Relaxed structures from a DFT study of the reaction O-GaMe2* + H2O → O-GaMe(OH)* + CH4 (co-reactant's ligand exchange; following O-H* + GaMe3 → O-GaMe2* + CH4; the grafted Ga is bonded to one O and one OH of the surface) on hydroxylated rutile SnO2(110), with 4.7 terminal OH and 4.7 bridging OH per nm²

They can include metastable forms and reference structures, such as a clean host or a free molecule. Learned potentials proposed many of the starting structures, and made any amorphous part.

A slab (C2GaH29O108Sn48), relaxed in r2SCAN+rVV10 with the first 90 atoms held:
188
Lattice="11.7086 0 0 4.0184 10.9974 0 0 0 32.5" pbc="T T F"
H 0.828 0.143 6.003
H 3.453 1.976 6.006
H 6.062 3.806 6
H 8.692 5.643 6.003
H 11.317 7.475 6.007
H 13.927 9.304 6.001
O 2.922 1.295 6.444
O 5.537 3.125 6.444
O 8.164 4.962 6.444
O 10.786 6.794 6.445
O 13.402 8.622 6.445
O 4.319 10.459 6.444
H 6.565 1.755 6.693
H 9.187 3.588 6.692
H 11.807 5.422 6.694
H 2.718 7.256 6.695
H 5.341 9.089 6.694
H 7.963 10.921 6.693
O 7.095 1.01 7.107
O 9.716 2.843 7.107
O 12.337 4.676 7.109
O 3.249 6.51 7.108
O 5.871 8.343 7.108
O 8.492 10.176 7.108
O 9.669 0.12 8.24
O 12.29 1.953 8.241
O 3.202 3.786 8.242
O 5.824 5.618 8.24
O 8.445 7.452 8.241
O 11.066 9.284 8.242
Sn 2.659 1.777 8.392
Sn 5.279 3.61 8.392
Sn 7.901 5.443 8.391
Sn 10.522 7.275 8.392
Sn 13.143 9.109 8.392
Sn 4.056 10.942 8.392
Sn 8.5 1.793 8.464
Sn 11.122 3.626 8.466
Sn 2.034 5.459 8.466
Sn 4.655 7.292 8.465
Sn 7.277 9.125 8.466
Sn 9.898 10.958 8.466
O 4.719 1.633 8.638
O 7.339 3.466 8.635
O 9.961 5.299 8.638
O 12.582 7.132 8.638
O 3.494 8.965 8.635
O 6.116 10.798 8.637
O 7.262 0.776 9.745
O 9.883 2.609 9.745
O 12.504 4.442 9.746
O 3.417 6.274 9.746
O 6.038 8.107 9.745
O 8.659 9.94 9.746
O 11.658 0.071 10.449
O 5.192 3.738 10.449
O 7.813 5.57 10.449
O 2.571 1.904 10.45
O 10.434 7.403 10.45
O 13.056 9.236 10.45
Sn 1.314 0.911 11.747
O 5.114 1.058 11.712
Sn 3.936 2.744 11.747
O 7.735 2.891 11.712
Sn 6.556 4.577 11.747
O 10.356 4.724 11.713
Sn 9.178 6.41 11.747
O 12.977 6.557 11.713
Sn 11.799 8.243 11.747
O 3.89 8.39 11.713
Sn 14.42 10.076 11.748
O 6.511 10.223 11.714
Sn 7.173 0.904 11.802
Sn 9.794 2.737 11.802
Sn 12.415 4.57 11.802
Sn 3.328 6.403 11.802
Sn 5.949 8.236 11.802
Sn 8.57 10.069 11.802
O 9.226 0.759 11.857
O 11.847 2.592 11.857
O 2.76 4.425 11.858
O 5.381 6.258 11.858
O 8.002 8.091 11.858
O 10.623 9.924 11.857
O 2.657 1.782 13.054
O 5.278 3.615 13.054
O 7.899 5.448 13.054
O 10.52 7.28 13.054
O 13.141 9.114 13.054
O 4.054 10.947 13.054
O 7.127 0.972 13.849
O 9.742 2.807 13.846
O 12.365 4.643 13.846
O 3.278 6.475 13.845
O 5.903 8.303 13.848
O 8.523 10.136 13.848
O 12.264 1.998 15.042
O 3.176 3.83 15.041
O 8.42 7.498 15.048
O 11.038 9.328 15.045
Sn 11.699 0.021 15.103
O 9.643 0.165 15.057
Sn 2.609 1.85 15.101
Sn 5.226 3.68 15.106
Sn 7.85 5.518 15.097
O 5.795 5.66 15.056
Sn 10.473 7.349 15.101
Sn 13.092 9.183 15.099
Sn 5.844 0.01 15.15
O 4.669 1.694 15.183
Sn 8.465 1.846 15.157
O 7.285 3.531 15.192
Sn 11.088 3.678 15.152
O 9.909 5.365 15.186
Sn 13.709 5.51 15.152
O 12.531 7.197 15.186
Sn 4.621 7.344 15.15
O 3.443 9.031 15.192
Sn 7.246 9.18 15.155
O 6.067 10.86 15.179
O 9.828 2.69 16.446
O 12.453 4.518 16.45
O 3.362 6.355 16.446
O 5.989 8.186 16.447
O 7.196 0.851 16.456
O 8.602 10.033 16.463
O 2.541 1.957 17.149
O 11.642 0.139 17.16
O 5.134 3.772 17.167
O 7.766 5.646 17.151
O 10.385 7.479 17.157
O 12.998 9.305 17.154
O 7.682 2.945 18.256
O 10.308 4.788 18.262
O 12.925 6.619 18.271
O 3.846 8.449 18.264
O 6.47 10.276 18.305
O 5.071 1.105 18.389
Sn 6.524 4.617 18.416
Sn 9.149 6.455 18.435
Sn 11.766 8.288 18.442
Sn 14.398 10.121 18.414
Sn 1.301 0.973 18.463
Sn 7.144 0.963 18.509
Sn 3.88 2.782 18.473
Sn 9.745 2.81 18.502
Sn 12.368 4.637 18.509
Sn 3.278 6.475 18.504
Sn 5.906 8.291 18.496
Sn 8.513 10.143 18.527
O 9.22 0.796 18.612
O 11.81 2.636 18.644
O 5.354 6.287 18.631
O 2.734 4.48 18.65
O 7.989 8.133 18.66
O 10.586 9.957 18.694
O 2.659 1.776 19.78
O 5.31 3.605 19.798
O 7.927 5.402 19.784
O 10.553 7.235 19.8
O 13.178 9.082 19.788
O 4.07 10.903 19.79
H 8.458 4.656 20.196
H 11.083 6.486 20.209
H 13.708 8.341 20.206
H 4.584 10.179 20.232
H 5.817 2.893 20.258
O 7.046 1.43 20.467
O 9.472 3.275 20.451
O 12.105 5.112 20.461
O 3.034 6.956 20.456
O 5.682 8.689 20.458
O 8.185 10.383 20.584
H 7.64 9.618 20.843
H 8.899 2.602 20.851
H 11.569 4.433 20.894
H 2.503 6.278 20.897
H 5.138 8.002 20.87
H 6.713 0.689 20.987
Ga 3.229 0.959 21.452
H 0.772 0.801 22.157
H 5.529 2.051 22.162
H 4.177 3.179 22.249
H 5.533 10.202 22.31
C 1.684 0.272 22.44
C 4.472 2.138 22.401
H 1.865 0.463 23.5
H 4.354 1.915 23.464

A slab (C2GaH31O109Sn48), relaxed in r2SCAN+rVV10 with the first 90 atoms held:
191
Lattice="11.7086 0 0 4.0184 10.9974 0 0 0 32.5" pbc="T T F"
H 0.828 0.143 6.003
H 3.453 1.976 6.006
H 6.062 3.806 6
H 8.692 5.643 6.003
H 11.317 7.475 6.007
H 13.927 9.304 6.001
O 2.922 1.295 6.444
O 5.537 3.125 6.444
O 8.164 4.962 6.444
O 10.786 6.794 6.445
O 13.402 8.622 6.445
O 4.319 10.459 6.444
H 6.565 1.755 6.693
H 9.187 3.588 6.692
H 11.807 5.422 6.694
H 2.718 7.256 6.695
H 5.341 9.089 6.694
H 7.963 10.921 6.693
O 7.095 1.01 7.107
O 9.716 2.843 7.107
O 12.337 4.676 7.109
O 3.249 6.51 7.108
O 5.871 8.343 7.108
O 8.492 10.176 7.108
O 9.669 0.12 8.24
O 12.29 1.953 8.241
O 3.202 3.786 8.242
O 5.824 5.618 8.24
O 8.445 7.452 8.241
O 11.066 9.284 8.242
Sn 2.659 1.777 8.392
Sn 5.279 3.61 8.392
Sn 7.901 5.443 8.391
Sn 10.522 7.275 8.392
Sn 13.143 9.109 8.392
Sn 4.056 10.942 8.392
Sn 8.5 1.793 8.464
Sn 11.122 3.626 8.466
Sn 2.034 5.459 8.466
Sn 4.655 7.292 8.465
Sn 7.277 9.125 8.466
Sn 9.898 10.958 8.466
O 4.719 1.633 8.638
O 7.339 3.466 8.635
O 9.961 5.299 8.638
O 12.582 7.132 8.638
O 3.494 8.965 8.635
O 6.116 10.798 8.637
O 7.262 0.776 9.745
O 9.883 2.609 9.745
O 12.504 4.442 9.746
O 3.417 6.274 9.746
O 6.038 8.107 9.745
O 8.659 9.94 9.746
O 11.658 0.071 10.449
O 5.192 3.738 10.449
O 7.813 5.57 10.449
O 2.571 1.904 10.45
O 10.434 7.403 10.45
O 13.056 9.236 10.45
Sn 1.314 0.911 11.747
O 5.114 1.058 11.712
Sn 3.936 2.744 11.747
O 7.735 2.891 11.712
Sn 6.556 4.577 11.747
O 10.356 4.724 11.713
Sn 9.178 6.41 11.747
O 12.977 6.557 11.713
Sn 11.799 8.243 11.747
O 3.89 8.39 11.713
Sn 14.42 10.076 11.748
O 6.511 10.223 11.714
Sn 7.173 0.904 11.802
Sn 9.794 2.737 11.802
Sn 12.415 4.57 11.802
Sn 3.328 6.403 11.802
Sn 5.949 8.236 11.802
Sn 8.57 10.069 11.802
O 9.226 0.759 11.857
O 11.847 2.592 11.857
O 2.76 4.425 11.858
O 5.381 6.258 11.858
O 8.002 8.091 11.858
O 10.623 9.924 11.857
O 2.657 1.782 13.054
O 5.278 3.615 13.054
O 7.899 5.448 13.054
O 10.52 7.28 13.054
O 13.141 9.114 13.054
O 4.054 10.947 13.054
O 7.128 0.966 13.846
O 9.745 2.807 13.845
O 12.366 4.642 13.847
O 3.281 6.476 13.849
O 8.525 10.132 13.849
O 5.904 8.299 13.851
O 12.266 1.998 15.045
O 3.174 3.829 15.045
Sn 11.702 0.021 15.102
O 9.647 0.166 15.059
Sn 2.612 1.848 15.105
Sn 8.464 1.846 15.149
Sn 5.224 3.681 15.11
Sn 7.849 5.514 15.097
O 5.794 5.662 15.062
Sn 10.472 7.346 15.097
O 8.417 7.493 15.05
Sn 13.097 9.182 15.091
O 11.04 9.326 15.053
Sn 5.844 0.008 15.155
O 4.669 1.694 15.18
O 7.283 3.53 15.182
Sn 11.09 3.677 15.153
O 9.908 5.361 15.184
Sn 13.71 5.51 15.152
O 12.53 7.195 15.186
Sn 4.624 7.349 15.161
O 3.448 9.033 15.179
Sn 7.244 9.174 15.154
O 6.069 10.859 15.183
O 7.195 0.867 16.445
O 9.824 2.692 16.443
O 3.363 6.356 16.449
O 12.454 4.518 16.453
O 5.98 8.211 16.468
O 8.592 10.025 16.46
O 7.76 5.629 17.15
O 13.034 9.287 17.137
O 11.659 0.128 17.163
O 2.542 1.946 17.157
O 5.124 3.777 17.174
O 10.383 7.459 17.152
O 5.051 1.094 18.348
O 7.676 2.949 18.252
O 10.31 4.79 18.274
O 12.928 6.611 18.273
O 3.846 8.454 18.265
Sn 6.513 4.617 18.426
Sn 9.141 6.443 18.428
Sn 11.781 8.28 18.406
Sn 14.391 10.131 18.41
O 6.505 10.284 18.434
Sn 1.299 0.976 18.471
Sn 7.129 0.972 18.502
Sn 3.879 2.771 18.491
Sn 9.733 2.814 18.498
Sn 12.372 4.629 18.514
Sn 3.281 6.477 18.502
Sn 5.902 8.305 18.534
Sn 8.555 10.115 18.52
O 9.207 0.802 18.621
O 11.793 2.634 18.639
O 10.643 9.955 18.554
O 2.741 4.484 18.654
O 5.357 6.299 18.656
O 7.969 8.107 18.653
O 2.605 1.825 19.794
O 5.315 3.582 19.807
O 7.923 5.4 19.787
O 10.539 7.268 19.795
O 13.169 9.081 19.775
O 4.055 10.905 19.795
H 5.84 2.85 20.234
H 8.45 4.647 20.198
H 11.064 6.528 20.217
H 13.701 8.345 20.196
H 4.547 10.129 20.185
O 9.447 3.283 20.446
O 6.924 1.42 20.459
O 12.124 5.117 20.464
O 3.038 6.966 20.458
O 5.513 8.718 20.504
O 8.761 10.203 20.551
H 4.898 8.048 20.847
H 9.138 9.364 20.844
H 6.39 0.723 20.868
H 8.905 2.602 20.873
H 11.615 4.43 20.919
H 2.511 6.288 20.904
H 11.57 2.106 21.374
H 7.569 10.539 21.416
H 6.091 10.09 21.581
Ga 2.391 1.752 21.738
O 6.707 10.78 21.902
H 4.905 1.931 22.206
C 12.236 2.043 22.232
H 4.151 3.524 22.301
C 4.016 2.468 22.538
H 12.141 2.961 22.816
H 11.892 1.216 22.859
H 3.953 2.369 23.624

A slab (C2GaH31O109Sn48), relaxed in r2SCAN+rVV10 with the first 90 atoms held:
191
Lattice="11.7086 0 0 4.0184 10.9974 0 0 0 32.5" pbc="T T F"
H 0.828 0.143 6.003
H 3.453 1.976 6.006
H 6.062 3.806 6
H 8.692 5.643 6.003
H 11.317 7.475 6.007
H 13.927 9.304 6.001
O 2.922 1.295 6.444
O 5.537 3.125 6.444
O 8.164 4.962 6.444
O 10.786 6.794 6.445
O 13.402 8.622 6.445
O 4.319 10.459 6.444
H 6.565 1.755 6.693
H 9.187 3.588 6.692
H 11.807 5.422 6.694
H 2.718 7.256 6.695
H 5.341 9.089 6.694
H 7.963 10.921 6.693
O 7.095 1.01 7.107
O 9.716 2.843 7.107
O 12.337 4.676 7.109
O 3.249 6.51 7.108
O 5.871 8.343 7.108
O 8.492 10.176 7.108
O 9.669 0.12 8.24
O 12.29 1.953 8.241
O 3.202 3.786 8.242
O 5.824 5.618 8.24
O 8.445 7.452 8.241
O 11.066 9.284 8.242
Sn 2.659 1.777 8.392
Sn 5.279 3.61 8.392
Sn 7.901 5.443 8.391
Sn 10.522 7.275 8.392
Sn 13.143 9.109 8.392
Sn 4.056 10.942 8.392
Sn 8.5 1.793 8.464
Sn 11.122 3.626 8.466
Sn 2.034 5.459 8.466
Sn 4.655 7.292 8.465
Sn 7.277 9.125 8.466
Sn 9.898 10.958 8.466
O 4.719 1.633 8.638
O 7.339 3.466 8.635
O 9.961 5.299 8.638
O 12.582 7.132 8.638
O 3.494 8.965 8.635
O 6.116 10.798 8.637
O 7.262 0.776 9.745
O 9.883 2.609 9.745
O 12.504 4.442 9.746
O 3.417 6.274 9.746
O 6.038 8.107 9.745
O 8.659 9.94 9.746
O 11.658 0.071 10.449
O 5.192 3.738 10.449
O 7.813 5.57 10.449
O 2.571 1.904 10.45
O 10.434 7.403 10.45
O 13.056 9.236 10.45
Sn 1.314 0.911 11.747
O 5.114 1.058 11.712
Sn 3.936 2.744 11.747
O 7.735 2.891 11.712
Sn 6.556 4.577 11.747
O 10.356 4.724 11.713
Sn 9.178 6.41 11.747
O 12.977 6.557 11.713
Sn 11.799 8.243 11.747
O 3.89 8.39 11.713
Sn 14.42 10.076 11.748
O 6.511 10.223 11.714
Sn 7.173 0.904 11.802
Sn 9.794 2.737 11.802
Sn 12.415 4.57 11.802
Sn 3.328 6.403 11.802
Sn 5.949 8.236 11.802
Sn 8.57 10.069 11.802
O 9.226 0.759 11.857
O 11.847 2.592 11.857
O 2.76 4.425 11.858
O 5.381 6.258 11.858
O 8.002 8.091 11.858
O 10.623 9.924 11.857
O 2.657 1.782 13.054
O 5.278 3.615 13.054
O 7.899 5.448 13.054
O 10.52 7.28 13.054
O 13.141 9.114 13.054
O 4.054 10.947 13.054
O 7.126 0.969 13.849
O 9.743 2.808 13.846
O 12.363 4.642 13.846
O 3.28 6.476 13.845
O 5.904 8.303 13.849
O 8.525 10.134 13.85
O 12.264 1.998 15.04
O 3.174 3.829 15.039
O 8.42 7.496 15.049
O 11.037 9.328 15.049
Sn 11.701 0.021 15.107
O 9.647 0.164 15.058
Sn 2.609 1.849 15.102
Sn 5.225 3.681 15.103
Sn 7.85 5.517 15.095
Sn 13.708 5.51 15.147
O 5.795 5.662 15.055
Sn 10.473 7.349 15.099
Sn 13.093 9.183 15.098
Sn 5.841 0.01 15.16
O 4.668 1.694 15.178
Sn 8.465 1.845 15.152
O 7.286 3.531 15.188
Sn 11.088 3.677 15.154
O 9.909 5.364 15.187
O 12.53 7.197 15.184
Sn 4.623 7.347 15.153
O 3.444 9.032 15.191
Sn 7.247 9.178 15.156
O 6.067 10.859 15.183
O 9.831 2.686 16.445
O 3.356 6.358 16.44
O 7.206 0.85 16.45
O 12.453 4.52 16.451
O 5.987 8.196 16.456
O 8.592 10.029 16.472
O 7.766 5.646 17.149
O 11.651 0.137 17.17
O 2.533 1.951 17.151
O 5.132 3.776 17.158
O 10.389 7.475 17.156
O 13.004 9.3 17.153
O 7.689 2.951 18.248
O 5.072 1.112 18.312
O 10.307 4.787 18.26
O 12.924 6.621 18.281
O 3.844 8.451 18.264
Sn 6.523 4.614 18.41
Sn 9.149 6.454 18.423
Sn 11.766 8.29 18.441
Sn 14.395 10.124 18.413
O 6.468 10.265 18.388
Sn 1.305 0.975 18.48
Sn 7.136 0.969 18.502
Sn 3.885 2.779 18.465
Sn 9.745 2.808 18.502
Sn 12.368 4.636 18.51
Sn 3.277 6.471 18.49
Sn 5.904 8.282 18.509
Sn 8.521 10.152 18.544
O 9.213 0.798 18.623
O 2.734 4.479 18.649
O 5.349 6.275 18.596
O 11.81 2.636 18.652
O 7.988 8.134 18.68
O 10.599 9.957 18.662
O 2.678 1.77 19.781
O 5.321 3.595 19.786
O 7.928 5.413 19.789
O 10.543 7.233 19.807
O 13.175 9.084 19.789
O 4.047 10.923 19.802
H 5.84 2.87 20.229
H 8.457 4.658 20.192
H 11.082 6.481 20.203
H 13.702 8.348 20.21
H 4.535 10.226 20.292
O 9.468 3.289 20.449
O 6.965 1.443 20.452
O 12.094 5.116 20.459
O 3.069 6.958 20.45
O 5.58 8.491 20.492
O 8.419 10.533 20.571
H 4.864 7.879 20.743
H 6.466 0.752 20.908
H 8.917 2.612 20.872
H 11.557 4.435 20.891
H 2.585 6.27 20.926
H 8.309 9.678 21.09
Ga 3.289 0.953 21.453
H 7.009 8.238 21.456
H 8.404 7.576 21.596
O 7.891 8.337 21.886
H 4.226 3.256 22.093
H 5.581 10.121 22.134
H 0.873 0.755 22.245
C 1.774 0.157 22.4
H 5.495 2.061 22.357
C 4.421 2.233 22.418
H 2.01 0.185 23.466
H 4.136 2.158 23.47

A slab (C2GaH31O109Sn48), relaxed in r2SCAN+rVV10 with the first 90 atoms held:
191
Lattice="11.7086 0 0 4.0184 10.9974 0 0 0 32.5" pbc="T T F"
H 0.828 0.143 6.003
H 3.453 1.976 6.006
H 6.062 3.806 6
H 8.692 5.643 6.003
H 11.317 7.475 6.007
H 13.927 9.304 6.001
O 2.922 1.295 6.444
O 5.537 3.125 6.444
O 8.164 4.962 6.444
O 10.786 6.794 6.445
O 13.402 8.622 6.445
O 4.319 10.459 6.444
H 6.565 1.755 6.693
H 9.187 3.588 6.692
H 11.807 5.422 6.694
H 2.718 7.256 6.695
H 5.341 9.089 6.694
H 7.963 10.921 6.693
O 7.095 1.01 7.107
O 9.716 2.843 7.107
O 12.337 4.676 7.109
O 3.249 6.51 7.108
O 5.871 8.343 7.108
O 8.492 10.176 7.108
O 9.669 0.12 8.24
O 12.29 1.953 8.241
O 3.202 3.786 8.242
O 5.824 5.618 8.24
O 8.445 7.452 8.241
O 11.066 9.284 8.242
Sn 2.659 1.777 8.392
Sn 5.279 3.61 8.392
Sn 7.901 5.443 8.391
Sn 10.522 7.275 8.392
Sn 13.143 9.109 8.392
Sn 4.056 10.942 8.392
Sn 8.5 1.793 8.464
Sn 11.122 3.626 8.466
Sn 2.034 5.459 8.466
Sn 4.655 7.292 8.465
Sn 7.277 9.125 8.466
Sn 9.898 10.958 8.466
O 4.719 1.633 8.638
O 7.339 3.466 8.635
O 9.961 5.299 8.638
O 12.582 7.132 8.638
O 3.494 8.965 8.635
O 6.116 10.798 8.637
O 7.262 0.776 9.745
O 9.883 2.609 9.745
O 12.504 4.442 9.746
O 3.417 6.274 9.746
O 6.038 8.107 9.745
O 8.659 9.94 9.746
O 11.658 0.071 10.449
O 5.192 3.738 10.449
O 7.813 5.57 10.449
O 2.571 1.904 10.45
O 10.434 7.403 10.45
O 13.056 9.236 10.45
Sn 1.314 0.911 11.747
O 5.114 1.058 11.712
Sn 3.936 2.744 11.747
O 7.735 2.891 11.712
Sn 6.556 4.577 11.747
O 10.356 4.724 11.713
Sn 9.178 6.41 11.747
O 12.977 6.557 11.713
Sn 11.799 8.243 11.747
O 3.89 8.39 11.713
Sn 14.42 10.076 11.748
O 6.511 10.223 11.714
Sn 7.173 0.904 11.802
Sn 9.794 2.737 11.802
Sn 12.415 4.57 11.802
Sn 3.328 6.403 11.802
Sn 5.949 8.236 11.802
Sn 8.57 10.069 11.802
O 9.226 0.759 11.857
O 11.847 2.592 11.857
O 2.76 4.425 11.858
O 5.381 6.258 11.858
O 8.002 8.091 11.858
O 10.623 9.924 11.857
O 2.657 1.782 13.054
O 5.278 3.615 13.054
O 7.899 5.448 13.054
O 10.52 7.28 13.054
O 13.141 9.114 13.054
O 4.054 10.947 13.054
O 7.126 0.966 13.846
O 9.745 2.807 13.844
O 12.366 4.641 13.847
O 3.282 6.475 13.847
O 5.906 8.301 13.851
O 8.524 10.133 13.85
O 12.266 1.998 15.042
O 3.174 3.828 15.046
Sn 11.702 0.02 15.102
O 9.647 0.166 15.059
Sn 2.611 1.847 15.104
Sn 8.465 1.847 15.147
Sn 5.226 3.681 15.107
Sn 11.089 3.676 15.148
Sn 7.85 5.515 15.1
O 5.796 5.663 15.063
Sn 10.471 7.346 15.1
O 8.418 7.493 15.051
Sn 13.095 9.181 15.091
O 11.038 9.326 15.054
Sn 5.841 0.007 15.159
O 4.668 1.695 15.181
O 7.286 3.531 15.183
O 9.909 5.36 15.187
Sn 13.71 5.51 15.151
O 12.53 7.193 15.183
Sn 4.625 7.35 15.158
O 3.447 9.034 15.18
Sn 7.246 9.175 15.16
O 6.068 10.859 15.184
O 7.199 0.87 16.439
O 9.829 2.693 16.447
O 3.364 6.356 16.444
O 12.449 4.512 16.452
O 5.98 8.208 16.466
O 8.59 10.027 16.468
O 13.03 9.284 17.135
O 11.655 0.137 17.163
O 2.532 1.946 17.157
O 5.132 3.778 17.167
O 7.77 5.628 17.158
O 10.381 7.455 17.156
O 5.064 1.105 18.324
O 7.688 2.96 18.255
O 10.315 4.787 18.316
O 12.924 6.612 18.258
O 3.847 8.453 18.253
Sn 6.511 4.618 18.423
Sn 9.141 6.45 18.443
Sn 11.777 8.282 18.414
Sn 14.39 10.126 18.403
O 6.501 10.281 18.433
Sn 1.3 0.969 18.473
Sn 7.127 0.973 18.489
Sn 3.882 2.768 18.478
Sn 9.731 2.808 18.502
Sn 12.38 4.63 18.506
Sn 3.279 6.477 18.495
Sn 5.901 8.303 18.533
Sn 8.556 10.112 18.541
O 9.202 0.794 18.613
O 2.748 4.48 18.624
O 7.963 8.109 18.647
O 10.641 9.96 18.551
O 11.789 2.633 18.688
O 5.355 6.298 18.654
O 2.603 1.834 19.79
O 5.309 3.579 19.802
O 7.908 5.406 19.797
O 10.549 7.255 19.792
O 13.175 9.079 19.773
O 4.051 10.899 19.795
H 5.817 2.835 20.227
H 8.403 4.669 20.242
H 11.063 6.537 20.241
H 13.708 8.34 20.189
H 4.543 10.116 20.181
O 3.025 6.956 20.449
O 6.808 1.33 20.453
O 9.272 3.121 20.46
O 12.239 5.14 20.465
O 5.493 8.72 20.497
O 8.699 10.228 20.547
H 7.634 1.651 20.846
H 4.891 8.042 20.844
H 9.474 10.769 20.773
H 2.446 6.292 20.855
H 12.038 4.387 21.032
H 10.01 3.024 21.071
H 11.625 1.926 21.331
H 7.573 10.533 21.395
H 6.08 10.087 21.591
Ga 2.433 1.729 21.73
O 6.699 10.777 21.904
H 4.936 1.905 22.211
C 12.268 2.087 22.196
H 4.185 3.504 22.299
C 4.048 2.449 22.541
H 12.142 3.101 22.589
H 11.94 1.402 22.981
H 3.98 2.354 23.627

A slab (C2GaH31O109Sn48), relaxed in r2SCAN+rVV10 with the first 90 atoms held:
191
Lattice="11.7086 0 0 4.0184 10.9974 0 0 0 32.5" pbc="T T F"
H 0.828 0.143 6.003
H 3.453 1.976 6.006
H 6.062 3.806 6
H 8.692 5.643 6.003
H 11.317 7.475 6.007
H 13.927 9.304 6.001
O 2.922 1.295 6.444
O 5.537 3.125 6.444
O 8.164 4.962 6.444
O 10.786 6.794 6.445
O 13.402 8.622 6.445
O 4.319 10.459 6.444
H 6.565 1.755 6.693
H 9.187 3.588 6.692
H 11.807 5.422 6.694
H 2.718 7.256 6.695
H 5.341 9.089 6.694
H 7.963 10.921 6.693
O 7.095 1.01 7.107
O 9.716 2.843 7.107
O 12.337 4.676 7.109
O 3.249 6.51 7.108
O 5.871 8.343 7.108
O 8.492 10.176 7.108
O 9.669 0.12 8.24
O 12.29 1.953 8.241
O 3.202 3.786 8.242
O 5.824 5.618 8.24
O 8.445 7.452 8.241
O 11.066 9.284 8.242
Sn 2.659 1.777 8.392
Sn 5.279 3.61 8.392
Sn 7.901 5.443 8.391
Sn 10.522 7.275 8.392
Sn 13.143 9.109 8.392
Sn 4.056 10.942 8.392
Sn 8.5 1.793 8.464
Sn 11.122 3.626 8.466
Sn 2.034 5.459 8.466
Sn 4.655 7.292 8.465
Sn 7.277 9.125 8.466
Sn 9.898 10.958 8.466
O 4.719 1.633 8.638
O 7.339 3.466 8.635
O 9.961 5.299 8.638
O 12.582 7.132 8.638
O 3.494 8.965 8.635
O 6.116 10.798 8.637
O 7.262 0.776 9.745
O 9.883 2.609 9.745
O 12.504 4.442 9.746
O 3.417 6.274 9.746
O 6.038 8.107 9.745
O 8.659 9.94 9.746
O 11.658 0.071 10.449
O 5.192 3.738 10.449
O 7.813 5.57 10.449
O 2.571 1.904 10.45
O 10.434 7.403 10.45
O 13.056 9.236 10.45
Sn 1.314 0.911 11.747
O 5.114 1.058 11.712
Sn 3.936 2.744 11.747
O 7.735 2.891 11.712
Sn 6.556 4.577 11.747
O 10.356 4.724 11.713
Sn 9.178 6.41 11.747
O 12.977 6.557 11.713
Sn 11.799 8.243 11.747
O 3.89 8.39 11.713
Sn 14.42 10.076 11.748
O 6.511 10.223 11.714
Sn 7.173 0.904 11.802
Sn 9.794 2.737 11.802
Sn 12.415 4.57 11.802
Sn 3.328 6.403 11.802
Sn 5.949 8.236 11.802
Sn 8.57 10.069 11.802
O 9.226 0.759 11.857
O 11.847 2.592 11.857
O 2.76 4.425 11.858
O 5.381 6.258 11.858
O 8.002 8.091 11.858
O 10.623 9.924 11.857
O 2.657 1.782 13.054
O 5.278 3.615 13.054
O 7.899 5.448 13.054
O 10.52 7.28 13.054
O 13.141 9.114 13.054
O 4.054 10.947 13.054
O 7.125 0.969 13.848
O 9.743 2.809 13.845
O 12.363 4.642 13.845
O 3.28 6.477 13.844
O 5.904 8.303 13.849
O 8.525 10.134 13.85
O 12.264 1.998 15.041
O 3.174 3.829 15.04
O 11.037 9.328 15.049
Sn 11.701 0.021 15.107
O 9.647 0.164 15.059
Sn 2.609 1.849 15.102
Sn 5.225 3.681 15.103
Sn 7.85 5.517 15.095
Sn 13.708 5.509 15.146
O 5.795 5.662 15.055
Sn 10.473 7.349 15.099
O 8.42 7.496 15.05
Sn 13.093 9.183 15.098
Sn 5.841 0.009 15.16
O 4.668 1.694 15.178
Sn 8.465 1.845 15.152
O 7.286 3.531 15.189
Sn 11.088 3.677 15.153
O 9.909 5.364 15.187
O 12.531 7.196 15.184
Sn 4.623 7.346 15.153
O 3.445 9.032 15.192
Sn 7.247 9.178 15.157
O 6.067 10.859 15.183
O 7.206 0.85 16.45
O 9.83 2.686 16.445
O 12.453 4.521 16.45
O 3.356 6.358 16.44
O 5.987 8.196 16.455
O 8.592 10.03 16.472
O 7.766 5.646 17.148
O 11.652 0.137 17.17
O 2.534 1.951 17.15
O 5.132 3.776 17.157
O 10.389 7.475 17.156
O 13.005 9.3 17.152
O 7.688 2.951 18.249
O 5.073 1.112 18.315
O 10.307 4.787 18.26
O 12.924 6.62 18.281
O 3.844 8.451 18.264
Sn 6.523 4.614 18.411
Sn 9.149 6.455 18.423
Sn 11.766 8.29 18.441
Sn 14.395 10.123 18.413
O 6.468 10.265 18.388
Sn 1.305 0.975 18.48
Sn 7.137 0.969 18.502
Sn 3.885 2.78 18.464
Sn 9.745 2.808 18.502
Sn 12.368 4.636 18.51
Sn 3.277 6.471 18.49
Sn 5.904 8.282 18.509
Sn 8.521 10.152 18.544
O 9.214 0.797 18.622
O 2.733 4.479 18.649
O 5.349 6.275 18.597
O 11.81 2.636 18.652
O 7.988 8.134 18.68
O 10.599 9.956 18.663
O 2.678 1.77 19.78
O 5.318 3.597 19.787
O 7.928 5.414 19.789
O 10.543 7.233 19.807
O 13.175 9.084 19.789
O 4.047 10.924 19.802
H 5.836 2.874 20.23
H 8.458 4.658 20.191
H 11.082 6.48 20.203
H 13.703 8.348 20.209
H 4.536 10.228 20.294
O 9.466 3.288 20.449
O 3.068 6.96 20.45
O 6.973 1.442 20.453
O 12.094 5.115 20.459
O 5.582 8.492 20.492
O 8.419 10.532 20.57
H 4.866 7.88 20.744
H 6.482 0.749 20.914
H 8.913 2.612 20.869
H 11.558 4.434 20.891
H 2.584 6.271 20.926
H 8.309 9.676 21.089
Ga 3.292 0.953 21.451
H 7.012 8.238 21.453
H 8.407 7.575 21.583
O 7.896 8.335 21.88
H 5.585 10.121 22.133
H 4.128 3.26 22.166
H 0.878 0.754 22.259
H 5.495 2.153 22.268
C 1.78 0.155 22.404
C 4.42 2.239 22.414
H 2.024 0.175 23.468
H 4.219 2.086 23.478
